Relaxed structures: K2ThI6

In K2ThI6, a fraction x of the I atoms was replaced by Br. Every composition used one cell of 9 atoms with 6 of these sites, and the atoms and the lattice relaxed.

K2ThI6 (P-31m), relaxed in rVV10 (our DFT code):
{"group": "P-31m", "cell": {"a": 8.377, "c": 6.953}, "sites": [["I", "6k", 0, 0.3007, 0.2636], ["K", "2c", "1/3", "2/3", 0], ["Th", "1a", 0, 0, 0]]}

K2ThI6 (P-31m), relaxed in rev-vdW-DF2 (VASP):
{"group": "P-31m", "cell": {"a": 8.415, "c": 7.026}, "sites": [["I", "6k", 0, 0.2967, 0.258], ["K", "2c", "1/3", "2/3", 0], ["Th", "1a", 0, 0, 0]]}

K2ThI6 (P-31m), relaxed in HSE06+D3(BJ) (our DFT code):
{"group": "P-31m", "cell": {"a": 8.271, "c": 6.822}, "sites": [["I", "6k", 0, 0.2997, 0.2637], ["K", "2c", "1/3", "2/3", 0], ["Th", "1a", 0, 0, 0]]}

K2ThI5Br (Cm), unstable to distortion according to a learned potential, relaxed in rVV10 (our DFT code):
{"group": "Cm", "cell": {"a": 8.217, "b": 14.614, "c": 6.871, "beta": 94.18}, "sites": [["Br", "2a", 0.2824, 0, 0.7722], ["I", "2a", 0.2044, 0.5, 0.2516], ["I", "4b", 0.1651, 0.1518, 0.2736], ["I", "4b", 0.3428, 0.3514, 0.7275], ["K", "4b", 0.4957, 0.1664, 0.9852], ["Th", "2a", 0.0059, 0, 0.0036]]}

K2ThI5Br (Cm), unstable to distortion according to a learned potential, relaxed in HSE06+D3(BJ) (our DFT code):
{"group": "Cm", "cell": {"a": 8.09, "b": 14.501, "c": 6.742, "beta": 94.46}, "sites": [["Br", "2a", 0.2186, 0.5, 0.2271], ["I", "2a", 0.296, 0, 0.7498], ["I", "4b", 0.157, 0.1473, 0.2725], ["I", "4b", 0.3344, 0.349, 0.7253], ["K", "4b", 0.0044, 0.3327, 0.0162], ["Th", "2a", 0.4937, 0.5, 0.9951]]}

K2ThI2Br4 (C2/m), unstable to distortion according to a learned potential, relaxed in rVV10 (our DFT code):
{"group": "C2/m", "cell": {"a": 8.299, "b": 13.899, "c": 6.57, "beta": 93.83}, "sites": [["Br", "8j", 0.1401, 0.1472, 0.7595], ["I", "4i", 0.1892, 0.5, 0.7071], ["K", "4g", 0, 0.3308, 0], ["Th", "2a", 0, 0, 0]]}

K2ThI2Br4 (C2/m), unstable to distortion according to a learned potential, relaxed in rev-vdW-DF2 (VASP):
{"group": "C2/m", "cell": {"a": 8.304, "b": 13.942, "c": 6.65, "beta": 93.95}, "sites": [["Br", "8j", 0.1383, 0.1455, 0.7646], ["I", "4i", 0.1917, 0.5, 0.7126], ["K", "4g", 0, 0.3308, 0], ["Th", "2a", 0, 0, 0]]}

K2ThI2Br4 (C2/m), unstable to distortion according to a learned potential, relaxed in HSE06+D3(BJ) (our DFT code):
{"group": "C2/m", "cell": {"a": 8.24, "b": 13.762, "c": 6.45, "beta": 93.95}, "sites": [["Br", "8j", 0.1387, 0.1467, 0.76], ["I", "4i", 0.1904, 0.5, 0.7079], ["K", "4g", 0, 0.3312, 0], ["Th", "2a", 0, 0, 0]]}

K2ThIBr5 (Cm), relaxed in rVV10 (our DFT code):
{"group": "Cm", "cell": {"a": 8.181, "b": 13.849, "c": 6.425, "beta": 93.96}, "sites": [["Br", "2a", 0.3, 0, 0.2646], ["Br", "4b", 0.1432, 0.1505, 0.753], ["Br", "4b", 0.3652, 0.3542, 0.2471], ["I", "2a", 0.1806, 0.5, 0.7049], ["K", "4b", 0.499, 0.1665, 0.0183], ["Th", "2a", 0.0048, 0, 0.9938]]}

K2ThIBr5 (Cm), relaxed in HSE06+D3(BJ) (our DFT code):
{"group": "Cm", "cell": {"a": 8.121, "b": 13.732, "c": 6.31, "beta": 93.78}, "sites": [["Br", "2a", 0.2966, 0, 0.2637], ["Br", "4b", 0.1435, 0.1502, 0.753], ["Br", "4b", 0.3658, 0.3552, 0.2455], ["I", "2a", 0.1817, 0.5, 0.7065], ["K", "4b", 0.4991, 0.1664, 0.0203], ["Th", "2a", 0.005, 0, 0.9919]]}

K2ThBr6 (P-31m), relaxed in rVV10 (our DFT code):
{"group": "P-31m", "cell": {"a": 8.017, "c": 6.285}, "sites": [["Br", "6k", 0, 0.297, 0.2581], ["K", "2c", "1/3", "2/3", 0], ["Th", "1a", 0, 0, 0]]}

K2ThBr6 (P-31m), relaxed in HSE06+D3(BJ) (our DFT code):
{"group": "P-31m", "cell": {"a": 7.962, "c": 6.18}, "sites": [["Br", "6k", 0, 0.2954, 0.2568], ["K", "2c", "1/3", "2/3", 0], ["Th", "1a", 0, 0, 0]]}
